Relaxed structures from a DFT study of Ge on Al's site in AlAs (F-43m)

They can include metastable forms and reference structures, such as a clean host or a free molecule. Learned potentials proposed many of the starting structures, and made any amorphous part.

A periodic cell (Al127As128Ge, charge +1), relaxed in HSE06:
256
Lattice="-11.3653 11.3653 11.3653 11.3653 -11.3653 11.3653 11.3653 11.3653 -11.3653" pbc="T T T"
Al 11.332 8.512 -8.512
Al 8.512 11.333 -8.513
As 7.1 7.1 -7.1
As 12.787 7.112 -7.112
As 9.942 9.943 -7.09
As 7.112 12.787 -7.112
Al 5.678 5.678 -5.678
Al 11.362 5.685 -5.685
Al 8.515 8.515 -5.672
Al 5.685 11.362 -5.685
As 7.101 4.26 -4.26
As 12.785 4.266 -4.266
As 4.26 7.101 -4.26
As 9.944 7.102 -4.26
As 7.102 9.945 -4.259
As 4.266 12.786 -4.266
Al 5.685 2.839 -2.838
Al 11.364 2.844 -2.844
Al 17.037 2.85 -2.85
Al 2.838 5.686 -2.838
Al 8.522 5.68 -2.839
Al 14.204 5.685 -2.843
Al 5.68 8.523 -2.839
Al 11.363 8.523 -2.837
Al 2.844 11.365 -2.844
Al 8.523 11.364 -2.837
Al 5.685 14.204 -2.843
Al 2.849 17.037 -2.85
As 1.419 1.42 -1.419
As 7.108 1.421 -1.421
As 12.783 1.422 -1.422
As 18.455 1.422 -1.423
As 4.254 4.254 -1.422
As 9.945 4.262 -1.421
As 15.624 4.264 -1.421
As 1.421 7.108 -1.421
As 7.099 7.1 -1.421
As 12.786 7.103 -1.42
As 4.262 9.946 -1.421
As 9.943 9.943 -1.419
As 1.422 12.784 -1.422
As 7.103 12.786 -1.42
As 4.263 15.624 -1.421
As 1.422 18.455 -1.423
Ge 0 0 0
Al 5.697 0 0
Al 11.365 0 0
Al 17.033 0 0
Al 8.528 2.843 0.002
Al 14.202 2.842 -0.002
Al 2.853 2.853 0.032
Al 0 5.697 0
Al 5.68 5.681 0.003
Al 11.365 5.683 0
Al 2.842 8.529 0.002
Al 8.521 8.522 0
Al 0 11.365 0
Al 5.682 11.366 0
Al 2.842 14.202 -0.002
Al 0 17.034 0
As 1.419 -1.419 1.419
As 7.108 -1.421 1.421
As 12.783 -1.422 1.422
As 18.455 -1.422 1.422
As -1.419 1.419 1.419
As 4.275 1.423 1.423
As 9.946 1.422 1.422
As 15.622 1.421 1.421
As 1.422 4.275 1.423
As 7.106 4.264 1.421
As 12.785 4.262 1.421
As -1.421 7.108 1.421
As 4.264 7.106 1.421
As 9.944 7.103 1.42
As 1.422 9.947 1.422
As 7.103 9.945 1.419
As -1.423 12.784 1.422
As 4.262 12.785 1.421
As 1.42 15.623 1.421
As -1.423 18.455 1.422
Al 5.685 -2.838 2.839
Al 11.364 -2.844 2.844
Al 17.037 -2.85 2.85
Al 8.528 0.002 2.843
Al 14.202 -0.002 2.842
Al 11.366 2.844 2.844
Al 17.045 2.838 2.838
Al -2.838 5.686 2.839
Al 2.85 5.694 2.85
Al 8.526 5.685 2.843
Al 14.208 5.68 2.839
Al 0.002 8.528 2.843
Al 5.685 8.527 2.843
Al 11.367 8.523 2.837
Al -2.844 11.364 2.844
Al 2.843 11.366 2.844
Al 8.522 11.367 2.837
Al -0.002 14.202 2.842
Al 5.679 14.209 2.838
Al -2.85 17.037 2.85
Al 2.838 17.045 2.838
Al 2.853 0.032 2.853
Al 5.693 2.85 2.85
Al 0.032 2.853 2.853
As 7.101 -4.26 4.26
As 12.785 -4.266 4.266
As 4.254 -1.421 4.254
As 9.945 -1.421 4.262
As 15.624 -1.421 4.264
As 1.423 1.422 4.275
As 7.106 1.421 4.264
As 12.785 1.421 4.262
As -1.422 4.254 4.254
As 4.265 4.265 4.265
As 9.945 4.266 4.266
As 15.629 4.26 4.26
As -4.26 7.101 4.26
As 1.421 7.106 4.264
As 7.105 7.105 4.264
As 12.786 7.102 4.259
As -1.421 9.945 4.262
As 4.265 9.945 4.266
As 9.944 9.944 4.257
As -4.266 12.785 4.266
As 1.42 12.785 4.262
As 7.101 12.786 4.259
As -1.421 15.624 4.264
As 4.259 15.629 4.26
Al 5.678 -5.679 5.679
Al 11.361 -5.685 5.685
Al 2.838 -2.838 5.686
Al 8.522 -2.839 5.68
Al 14.204 -2.843 5.686
Al 0 0 5.697
Al 5.68 0.004 5.681
Al 11.365 0 5.683
Al -2.838 2.838 5.685
Al 2.85 2.85 5.694
Al 8.527 2.843 5.686
Al 14.208 2.839 5.68
Al -5.679 5.679 5.679
Al 0.003 5.68 5.68
Al 5.687 5.687 5.687
Al 11.368 5.685 5.685
Al -2.839 8.522 5.68
Al 2.842 8.527 5.686
Al 8.527 8.527 5.679
Al -5.686 11.362 5.685
Al -0.001 11.365 5.683
Al 5.684 11.369 5.685
Al -2.843 14.204 5.686
Al 2.838 14.208 5.68
As 7.1 -7.1 7.1
As 12.787 -7.111 7.112
As 4.26 -4.26 7.101
As 9.944 -4.259 7.102
As 1.421 -1.421 7.108
As 7.099 -1.42 7.1
As 12.786 -1.42 7.103
As -1.421 1.421 7.108
As 4.263 1.421 7.106
As 9.945 1.42 7.104
As -4.26 4.26 7.101
As 1.42 4.264 7.106
As 7.105 4.264 7.105
As 12.786 4.259 7.101
As -7.101 7.1 7.1
As -1.421 7.099 7.1
As 4.263 7.105 7.105
As 9.943 7.111 7.111
As -4.259 9.945 7.102
As 1.419 9.945 7.103
As 7.111 9.943 7.111
As -7.112 12.787 7.112
As -1.42 12.786 7.104
As 4.258 12.786 7.101
Al 11.332 -8.511 8.511
Al 8.515 -5.672 8.516
Al 5.68 -2.839 8.523
Al 11.363 -2.837 8.523
Al 2.842 0.002 8.529
Al 8.522 0 8.522
Al 0.001 2.842 8.528
Al 5.685 2.843 8.527
Al 11.367 2.837 8.523
Al -2.839 5.68 8.522
Al 2.843 5.685 8.527
Al 8.527 5.679 8.527
Al -5.672 8.516 8.515
Al 0 8.522 8.522
Al 5.679 8.527 8.527
Al 11.397 8.512 8.511
Al -8.513 11.333 8.512
Al -2.837 11.364 8.523
Al 2.836 11.367 8.523
Al 8.511 11.397 8.511
As 9.943 -7.09 9.943
As 7.101 -4.259 9.945
As 4.262 -1.421 9.946
As 9.943 -1.419 9.944
As 1.422 1.422 9.947
As 7.103 1.42 9.945
As -1.421 4.262 9.945
As 4.265 4.265 9.945
As 9.944 4.257 9.944
As -4.26 7.102 9.945
As 1.419 7.103 9.945
As 7.111 7.111 9.943
As -7.09 9.943 9.943
As -1.419 9.943 9.944
As 4.256 9.944 9.944
As 9.945 9.946 9.946
Al 8.511 -8.512 11.332
Al -8.512 8.512 11.332
Al 5.685 -5.685 11.362
Al 2.844 -2.844 11.365
Al 8.523 -2.837 11.364
Al 0 0 11.365
Al 5.682 0 11.366
Al -2.844 2.844 11.365
Al 2.843 2.843 11.366
Al 8.523 2.837 11.367
Al -5.686 5.685 11.362
Al -0.001 5.683 11.365
Al 5.685 5.685 11.368
Al -2.837 8.523 11.364
Al 2.836 8.523 11.367
Al 8.511 8.512 11.397
As 7.112 -7.112 12.788
As 4.266 -4.266 12.786
As 1.422 -1.422 12.784
As 7.103 -1.42 12.786
As -1.422 1.422 12.784
As 4.262 1.42 12.785
As -4.266 4.266 12.785
As 1.42 4.262 12.785
As 7.101 4.259 12.786
As -7.112 7.112 12.788
As -1.42 7.103 12.786
As 4.259 7.101 12.786
Al 5.685 -2.843 14.204
Al 2.842 -0.002 14.202
Al -0.002 2.842 14.202
Al 5.679 2.838 14.208
Al -2.844 5.686 14.204
Al 2.838 5.68 14.208
As 4.263 -1.421 15.625
As 1.421 1.421 15.622
As -1.421 4.264 15.624
As 4.259 4.26 15.629
Al 2.849 -2.85 17.037
Al -0.001 0 17.033
Al -2.85 2.85 17.037
Al 2.838 2.838 17.045
As 1.422 -1.422 18.455
As -1.423 1.422 18.455

A periodic cell (Al127As128Ge, net moment 1 μB), relaxed in HSE06:
256
Lattice="-11.3653 11.3653 11.3653 11.3653 -11.3653 11.3653 11.3653 11.3653 -11.3653" pbc="T T T"
Al 11.36 8.51 -8.509
Al 8.51 11.361 -8.51
As 7.103 7.103 -7.103
As 12.786 7.095 -7.095
As 9.944 9.944 -7.101
As 7.095 12.786 -7.095
Al 5.682 5.682 -5.682
Al 11.364 5.676 -5.676
Al 8.522 8.522 -5.68
Al 5.676 11.365 -5.676
As 7.104 4.262 -4.262
As 12.786 4.258 -4.258
As 4.262 7.104 -4.262
As 9.944 7.102 -4.261
As 7.102 9.944 -4.261
As 4.258 12.786 -4.258
Al 5.683 2.842 -2.841
Al 11.364 2.839 -2.838
Al 17.045 2.842 -2.842
Al 2.841 5.683 -2.841
Al 8.524 5.682 -2.84
Al 14.206 5.682 -2.841
Al 5.682 8.524 -2.84
Al 11.365 8.524 -2.841
Al 2.838 11.365 -2.838
Al 8.523 11.365 -2.841
Al 5.682 14.206 -2.841
Al 2.842 17.046 -2.842
As 1.464 1.465 -1.464
As 7.103 1.421 -1.421
As 12.786 1.419 -1.419
As 18.466 1.421 -1.421
As 4.27 4.27 -1.421
As 9.944 4.262 -1.42
As 15.626 4.263 -1.42
As 1.42 7.103 -1.421
As 7.107 7.107 -1.42
As 12.785 7.103 -1.42
As 4.261 9.944 -1.42
As 9.945 9.946 -1.421
As 1.419 12.786 -1.419
As 7.103 12.785 -1.421
As 4.262 15.626 -1.421
As 1.421 18.466 -1.421
Ge -0.001 -0.001 0
Al 5.684 0 0
Al 11.365 0 0
Al 17.045 0 0
Al 8.524 2.841 0.001
Al 14.206 2.841 0
Al 2.855 2.855 0.006
Al 0 5.685 0
Al 5.688 5.689 0.001
Al 11.365 5.683 0
Al 2.841 8.524 0.001
Al 8.526 8.526 0.001
Al 0 11.365 0
Al 5.682 11.365 0
Al 2.841 14.206 0
Al 0 17.046 0
As 7.103 -1.421 1.421
As 12.786 -1.42 1.42
As 18.466 -1.421 1.422
As 4.264 1.421 1.422
As 9.944 1.419 1.42
As 15.627 1.421 1.421
As 1.421 4.264 1.422
As 7.104 4.263 1.421
As 12.786 4.262 1.42
As -1.421 7.103 1.421
As 4.262 7.104 1.421
As 9.945 7.103 1.421
As 1.419 9.944 1.42
As 7.103 9.945 1.421
As -1.42 12.786 1.42
As 4.261 12.786 1.42
As 1.42 15.627 1.421
As -1.422 18.466 1.421
As 1.465 -1.466 1.465
As -1.465 1.466 1.465
Al 5.683 -2.842 2.842
Al 11.364 -2.839 2.839
Al 17.045 -2.843 2.843
Al 8.524 0 2.842
Al 14.206 -0.001 2.842
Al 5.684 2.842 2.843
Al 11.365 2.839 2.839
Al 17.047 2.841 2.842
Al -2.842 5.683 2.842
Al 2.842 5.685 2.843
Al 8.524 5.682 2.842
Al 14.206 5.683 2.841
Al 0 8.524 2.842
Al 5.682 8.524 2.841
Al 11.365 8.524 2.842
Al -2.839 11.365 2.839
Al 2.838 11.366 2.839
Al 8.523 11.365 2.842
Al -0.001 14.206 2.842
Al 5.682 14.206 2.841
Al -2.843 17.046 2.843
Al 2.841 17.047 2.842
Al 2.855 0.004 2.856
Al 0.004 2.855 2.856
As 7.104 -4.262 4.263
As 12.786 -4.258 4.258
As 4.27 -1.421 4.271
As 9.944 -1.42 4.262
As 15.626 -1.421 4.263
As 1.421 1.421 4.265
As 7.104 1.421 4.263
As 12.786 1.42 4.262
As -1.422 4.27 4.271
As 4.262 4.262 4.263
As 9.944 4.257 4.258
As 15.626 4.262 4.262
As -4.263 7.104 4.263
As 1.42 7.104 4.263
As 7.103 7.103 4.261
As 12.786 7.102 4.262
As -1.421 9.944 4.262
As 4.257 9.944 4.258
As 9.944 9.944 4.262
As -4.258 12.786 4.258
As 1.42 12.786 4.262
As 7.102 12.786 4.261
As -1.421 15.626 4.263
As 4.262 15.626 4.262
Al 5.682 -5.682 5.683
Al 11.364 -5.677 5.677
Al 2.841 -2.842 5.684
Al 8.524 -2.841 5.683
Al 14.206 -2.841 5.683
Al 0 0 5.685
Al 5.689 0 5.69
Al 11.365 0 5.683
Al -2.842 2.842 5.684
Al 2.842 2.843 5.685
Al 8.524 2.841 5.683
Al 14.206 2.84 5.683
Al -5.683 5.682 5.683
Al 0 5.689 5.69
Al 5.683 5.683 5.683
Al 11.365 5.676 5.676
Al -2.841 8.524 5.683
Al 2.84 8.524 5.683
Al 8.523 8.523 5.682
Al -5.677 11.365 5.677
Al 0 11.365 5.683
Al 5.675 11.365 5.676
Al -2.842 14.206 5.683
Al 2.84 14.206 5.683
As 7.103 -7.103 7.103
As 12.786 -7.095 7.095
As 4.262 -4.262 7.104
As 9.944 -4.261 7.103
As 1.421 -1.421 7.104
As 7.107 -1.421 7.108
As 12.785 -1.421 7.104
As -1.421 1.421 7.104
As 4.262 1.421 7.104
As 9.945 1.421 7.104
As -4.262 4.262 7.104
As 1.42 4.263 7.104
As 7.103 4.261 7.103
As 12.786 4.261 7.103
As -7.103 7.103 7.103
As -1.421 7.107 7.108
As 4.261 7.103 7.103
As 9.943 7.094 7.095
As -4.262 9.944 7.103
As 1.42 9.945 7.104
As 7.094 9.944 7.095
As -7.096 12.786 7.096
As -1.421 12.785 7.104
As 4.261 12.786 7.103
Al 11.36 -8.51 8.51
Al 8.522 -5.681 8.523
Al 5.682 -2.841 8.525
Al 11.365 -2.841 8.524
Al 2.841 0 8.525
Al 8.526 0 8.527
Al 0 2.841 8.524
Al 5.682 2.841 8.525
Al 11.365 2.841 8.524
Al -2.841 5.683 8.525
Al 2.841 5.682 8.525
Al 8.523 5.681 8.524
Al -5.681 8.522 8.523
Al 0 8.526 8.527
Al 5.681 8.523 8.524
Al 11.369 8.509 8.509
Al -8.51 11.36 8.511
Al -2.842 11.365 8.524
Al 2.841 11.365 8.524
Al 8.509 11.369 8.51
As 9.944 -7.101 9.945
As 7.102 -4.261 9.945
As 4.261 -1.42 9.945
As 9.945 -1.421 9.946
As 1.419 1.419 9.945
As 7.103 1.421 9.945
As -1.421 4.262 9.945
As 4.257 4.257 9.945
As 9.944 4.262 9.945
As -4.262 7.102 9.945
As 1.42 7.103 9.945
As 7.094 7.094 9.944
As -7.101 9.944 9.944
As -1.422 9.946 9.946
As 4.261 9.944 9.945
As 9.899 9.899 9.899
Al 8.509 -8.51 11.361
Al 5.676 -5.676 11.365
Al 2.838 -2.839 11.365
Al 8.523 -2.842 11.365
Al 0 0 11.366
Al 5.682 0 11.366
Al -2.839 2.839 11.365
Al 2.838 2.838 11.366
Al 8.523 2.841 11.366
Al -5.677 5.676 11.365
Al 0 5.683 11.366
Al 5.676 5.676 11.366
Al -8.51 8.509 11.361
Al -2.842 8.524 11.365
Al 2.841 8.524 11.366
Al 8.509 8.509 11.37
As 7.094 -7.095 12.787
As 4.257 -4.258 12.786
As 1.419 -1.42 12.787
As 7.103 -1.421 12.786
As -1.42 1.419 12.787
As 4.261 1.42 12.786
As -4.258 4.258 12.786
As 1.42 4.262 12.786
As 7.102 4.261 12.786
As -7.095 7.095 12.787
As -1.421 7.103 12.786
As 4.261 7.102 12.786
Al 5.682 -2.841 14.206
Al 2.841 -0.001 14.207
Al -0.001 2.841 14.207
Al 5.682 2.84 14.207
Al -2.842 5.683 14.206
Al 2.84 5.682 14.207
As 4.262 -1.421 15.627
As 1.42 1.421 15.627
As -1.421 4.263 15.627
As 4.262 4.262 15.627
Al 2.842 -2.843 17.046
Al -0.001 0 17.046
Al -2.843 2.842 17.046
Al 2.841 2.841 17.047
As 1.421 -1.421 18.467
As -1.422 1.421 18.467

A periodic cell (Al127As128Ge, charge +1), relaxed in DD-r2SCAN (12.1% exact exchange):
256
Lattice="-11.3351 11.3351 11.3351 11.3351 -11.3351 11.3351 11.3351 11.3351 -11.3351" pbc="T T T"
Al 11.302 8.489 -8.489
Al 8.489 11.303 -8.489
As 7.081 7.081 -7.081
As 12.753 7.093 -7.093
As 9.916 9.916 -7.072
As 7.092 12.753 -7.093
Al 5.663 5.664 -5.663
Al 11.331 5.67 -5.67
Al 8.492 8.493 -5.657
Al 5.669 11.332 -5.67
As 12.751 4.255 -4.255
As 4.254 12.752 -4.254
As 7.082 4.249 -4.249
As 4.248 7.082 -4.248
As 9.917 7.083 -4.248
As 7.082 9.918 -4.248
Al 5.67 2.831 -2.831
Al 11.334 2.836 -2.836
Al 16.991 2.842 -2.842
Al 2.83 5.671 -2.831
Al 8.499 5.665 -2.831
Al 14.166 5.67 -2.835
Al 5.664 8.5 -2.831
Al 11.333 8.5 -2.829
Al 2.835 11.335 -2.836
Al 8.5 11.333 -2.829
Al 5.67 14.166 -2.835
Al 2.841 16.992 -2.842
As 1.414 1.415 -1.415
As 7.088 1.417 -1.417
As 12.75 1.418 -1.418
As 18.406 1.419 -1.419
As 4.242 4.242 -1.418
As 9.918 4.251 -1.417
As 15.583 4.252 -1.417
As 1.416 7.089 -1.417
As 7.08 7.08 -1.417
As 12.751 7.084 -1.416
As 4.25 9.919 -1.417
As 9.916 9.917 -1.415
As 1.418 12.75 -1.418
As 7.084 12.752 -1.416
As 4.252 15.583 -1.417
As 1.418 18.407 -1.419
Ge -0.001 0 0
Al 5.681 0 0
Al 11.334 0 0
Al 16.988 0 0
Al 2.845 2.846 0.032
Al 8.505 2.835 0.002
Al 14.164 2.835 -0.002
Al -0.001 5.682 0
Al 5.664 5.665 0.003
Al 11.334 5.668 0
Al 2.834 8.506 0.002
Al 8.498 8.499 0.001
Al -0.001 11.335 0
Al 5.667 11.335 0
Al 2.834 14.165 -0.002
Al -0.001 16.989 0
As 1.414 -1.415 1.415
As 7.088 -1.417 1.417
As 12.749 -1.418 1.418
As 18.406 -1.419 1.419
As -1.415 1.415 1.415
As 4.263 1.419 1.419
As 9.919 1.418 1.418
As 15.581 1.417 1.417
As 1.418 4.263 1.419
As 7.086 4.252 1.417
As 12.75 4.251 1.417
As -1.418 7.089 1.417
As 4.252 7.087 1.417
As 9.917 7.084 1.416
As 1.418 9.92 1.418
As 7.084 9.918 1.416
As -1.419 12.75 1.418
As 4.25 12.751 1.417
As 1.417 15.581 1.417
As -1.419 18.407 1.419
Al 5.67 -2.831 2.831
Al 11.334 -2.836 2.836
Al 16.991 -2.842 2.842
Al 2.845 0.032 2.846
Al 8.505 0.002 2.835
Al 14.164 -0.002 2.835
Al 0.032 2.846 2.846
Al 5.678 2.842 2.842
Al 11.335 2.836 2.836
Al 16.999 2.831 2.831
Al -2.831 5.671 2.831
Al 2.841 5.678 2.842
Al 8.503 5.67 2.835
Al 14.17 5.665 2.831
Al 0.001 8.506 2.835
Al 5.67 8.504 2.835
Al 11.336 8.5 2.83
Al -2.837 11.335 2.836
Al 2.836 11.336 2.836
Al 8.5 11.337 2.83
Al -0.002 14.165 2.835
Al 5.664 14.17 2.831
Al -2.843 16.992 2.842
Al 2.83 17 2.831
As 7.082 -4.249 4.249
As 4.242 -1.418 4.242
As -1.419 4.242 4.242
As 15.587 4.249 4.249
As -4.249 7.082 4.249
As 12.751 7.083 4.248
As 9.917 9.918 4.246
As 7.082 12.752 4.248
As 4.248 15.588 4.249
As 12.751 -4.255 4.255
As 9.918 -1.417 4.251
As 15.582 -1.417 4.252
As 1.418 1.419 4.263
As 7.086 1.417 4.252
As 12.75 1.417 4.251
As 4.253 4.254 4.254
As 9.918 4.255 4.255
As 1.416 7.087 4.252
As 7.086 7.087 4.253
As -1.418 9.919 4.251
As 4.254 9.918 4.255
As -4.255 12.752 4.255
As 1.416 12.751 4.251
As -1.418 15.583 4.252
Al 5.663 -5.663 5.664
Al 11.331 -5.67 5.67
Al 2.83 -2.831 5.671
Al 8.499 -2.831 5.665
Al 14.166 -2.835 5.67
Al -0.001 0 5.682
Al 5.664 0.003 5.665
Al 11.334 0 5.668
Al -2.831 2.831 5.671
Al 2.841 2.842 5.678
Al 8.503 2.835 5.67
Al 14.17 2.831 5.665
Al -5.664 5.664 5.664
Al 0.003 5.665 5.665
Al 5.671 5.672 5.672
Al 11.338 5.67 5.67
Al -2.832 8.5 5.665
Al 2.835 8.504 5.67
Al 8.504 8.504 5.665
Al -5.67 11.332 5.67
Al -0.001 11.335 5.668
Al 5.669 11.338 5.67
Al -2.836 14.166 5.67
Al 2.831 14.17 5.665
As 7.081 -7.081 7.081
As 12.753 -7.093 7.093
As 4.248 -4.249 7.082
As 9.918 -4.248 7.083
As 1.416 -1.417 7.089
As 7.08 -1.417 7.081
As 12.751 -1.416 7.084
As -1.418 1.417 7.089
As 4.252 1.417 7.087
As 9.917 1.416 7.084
As -4.249 4.249 7.082
As 12.751 4.248 7.083
As 1.416 4.252 7.087
As 7.086 4.253 7.087
As -7.082 7.081 7.081
As -1.417 7.081 7.081
As 4.252 7.087 7.087
As 9.916 7.093 7.093
As -4.249 9.918 7.083
As 1.415 9.918 7.084
As 7.092 9.917 7.093
As -7.093 12.753 7.093
As -1.417 12.752 7.084
As 4.247 12.752 7.083
Al 11.302 -8.489 8.489
Al 8.492 -5.657 8.493
Al 5.664 -2.831 8.5
Al 11.333 -2.829 8.5
Al 2.834 0.002 8.506
Al 8.498 0.001 8.499
Al 0.001 2.835 8.506
Al 5.67 2.835 8.504
Al 11.336 2.83 8.5
Al -2.832 5.665 8.5
Al 2.835 5.67 8.504
Al 8.504 5.665 8.504
Al -5.657 8.493 8.493
Al 0 8.499 8.499
Al 5.664 8.504 8.504
Al 11.367 8.489 8.489
Al -8.49 11.303 8.489
Al -2.83 11.333 8.5
Al 2.829 11.337 8.5
Al 8.489 11.368 8.489
As 9.916 -7.072 9.916
As 7.082 -4.248 9.918
As 4.25 -1.417 9.919
As 9.916 -1.415 9.917
As 1.418 1.418 9.92
As 7.084 1.416 9.918
As 9.917 4.246 9.918
As -1.418 4.251 9.919
As 4.254 4.255 9.918
As -4.249 7.083 9.918
As 1.415 7.084 9.918
As 7.092 7.093 9.917
As -7.072 9.916 9.916
As -1.416 9.917 9.917
As 4.246 9.918 9.918
As 9.92 9.92 9.92
Al 8.489 -8.489 11.303
Al 5.669 -5.67 11.332
Al 2.835 -2.836 11.335
Al 8.5 -2.829 11.333
Al -0.001 0 11.335
Al 5.667 0 11.335
Al -2.837 2.836 11.335
Al 2.835 2.836 11.336
Al 8.5 2.83 11.337
Al -5.671 5.67 11.332
Al -0.001 5.668 11.335
Al 5.669 5.67 11.338
Al -8.49 8.489 11.303
Al -2.83 8.5 11.333
Al 2.829 8.5 11.337
Al 8.489 8.489 11.368
As 7.092 -7.093 12.753
As 4.254 -4.254 12.752
As 1.418 -1.418 12.75
As 7.084 -1.416 12.752
As -1.419 1.418 12.75
As 4.25 1.417 12.751
As 7.082 4.248 12.752
As -4.255 4.255 12.752
As 1.416 4.251 12.751
As -7.094 7.093 12.753
As -1.417 7.084 12.752
As 4.247 7.083 12.752
Al 5.67 -2.835 14.166
Al 2.834 -0.002 14.165
Al -0.002 2.835 14.165
Al 5.664 2.831 14.17
Al -2.836 5.67 14.166
Al 2.831 5.665 14.17
As 4.252 -1.417 15.583
As 1.417 1.417 15.581
As 4.248 4.249 15.588
As -1.418 4.252 15.583
Al 2.842 -2.842 16.992
Al -0.001 0 16.989
Al -2.843 2.842 16.992
Al 2.83 2.831 17
As 1.418 -1.419 18.407
As -1.419 1.419 18.407
